Relaxed crystal structures

UTiV2O10 (Fddd), relaxed in r2SCAN:
{"group": "Fddd", "origin": 1, "cell": {"a": 6.963, "b": 12.067, "c": 16.399}, "sites": [["U", "8a", 0, 0, 0], ["Ti", "8b", 0, 0, 0.5], ["V", "16g", 0, 0, 0.2767], ["O", "16g", 0, 0, 0.1082], ["O", "16g", 0, 0, 0.3766], ["O", "16f", 0, 0.2119, 0], ["O", "32h", 0.2994, 0.1054, -0.0014]]}

UTiV2O10 (C2/c), relaxed in r2SCAN:
{"group": "C2/c", "cell": {"a": 12.018, "b": 7.024, "c": 10.184, "beta": 126.47}, "sites": [["U", "4e", 0, 0.1185, 0.25], ["Ti", "4e", 0, 0.6156, 0.25], ["V", "8f", 0.2256, 0.3906, 0.1959], ["O", "8f", 0.1061, 0.4168, 0.2511], ["O", "8f", 0.1094, 0.1807, 0.7572], ["O", "8f", 0.1045, 0.118, 0.4666], ["O", "8f", 0.1193, 0.3805, 0.9953], ["O", "8f", 0.2153, 0.1236, 0.2576]]}

UGeV2O10 (C2/c), relaxed in r2SCAN:
{"group": "C2/c", "cell": {"a": 11.843, "b": 6.973, "c": 10.005, "beta": 126.56}, "sites": [["U", "4e", 0, 0.1205, 0.25], ["Ge", "4e", 0, 0.6186, 0.25], ["V", "8f", 0.2253, 0.3886, 0.1964], ["O", "8f", 0.106, 0.4228, 0.2548], ["O", "8f", 0.1075, 0.1846, 0.7579], ["O", "8f", 0.105, 0.1195, 0.4711], ["O", "8f", 0.1158, 0.378, 0.992], ["O", "8f", 0.2127, 0.1239, 0.2584]]}

UTi2TeO10 (C2/c), relaxed in r2SCAN:
{"group": "C2/c", "cell": {"a": 12.453, "b": 7.154, "c": 10.062, "beta": 128}, "sites": [["U", "4e", 0, 0.1265, 0.25], ["Te", "4e", 0, 0.6266, 0.25], ["Ti", "8f", 0.2327, 0.3738, 0.212], ["O", "8f", 0.0918, 0.4276, 0.2339], ["O", "8f", 0.0899, 0.1749, 0.7305], ["O", "8f", 0.12, 0.1261, 0.4753], ["O", "8f", 0.1356, 0.3742, 0.9884], ["O", "8f", 0.1988, 0.1261, 0.2457]]}

K2UZrO6 (Fm-3m), relaxed in r2SCAN:
{"group": "Fm-3m", "cell": {"a": 8.379}, "sites": [["U", "4a", 0, 0, 0], ["Zr", "4b", 0.5, 0.5, 0.5], ["K", "8c", 0.25, 0.25, 0.25], ["O", "24e", 0.249, 0, 0]]}

K2UTiO6 (Fm-3m), relaxed in r2SCAN:
{"group": "Fm-3m", "cell": {"a": 8.13}, "sites": [["U", "4a", 0, 0, 0], ["Ti", "4b", 0.5, 0.5, 0.5], ["K", "8c", 0.25, 0.25, 0.25], ["O", "24e", 0.2566, 0, 0]]}

K2UTiO6 (C2/m), relaxed in r2SCAN:
{"group": "C2/m", "cell": {"a": 10.131, "b": 5.75, "c": 10.082, "beta": 110.48}, "sites": [["K", "4i", 0.1271, 0, 0.3761], ["K", "4i", 0.3755, 0, 0.1249], ["U", "2a", 0, 0, 0], ["U", "2d", 0, 0.5, 0.5], ["Ti", "4i", 0.2388, 0, 0.752], ["O", "4i", 0.1411, 0, 0.8723], ["O", "4i", 0.3896, 0, 0.6235], ["O", "8j", 0.1187, 0.2506, 0.1274], ["O", "8j", 0.1387, 0.2375, 0.6302]]}

K2UZrO6 (Fm-3m), relaxed in LDA:
{"group": "Fm-3m", "cell": {"a": 8.279}, "sites": [["U", "4a", 0, 0, 0], ["Zr", "4b", 0.5, 0.5, 0.5], ["K", "8c", 0.25, 0.25, 0.25], ["O", "24e", 0.2494, 0, 0]]}

Rb2UZrO6 (Fm-3m), relaxed in LDA:
{"group": "Fm-3m", "cell": {"a": 8.342}, "sites": [["U", "4a", 0, 0, 0], ["Zr", "4b", 0.5, 0.5, 0.5], ["Rb", "8c", 0.25, 0.25, 0.25], ["O", "24e", 0.2491, 0, 0]]}

Cs2UZrO6 (Fm-3m), relaxed in LDA:
{"group": "Fm-3m", "cell": {"a": 8.462}, "sites": [["U", "4a", 0, 0, 0], ["Zr", "4b", 0.5, 0.5, 0.5], ["Cs", "8c", 0.25, 0.25, 0.25], ["O", "24e", 0.2484, 0, 0]]}
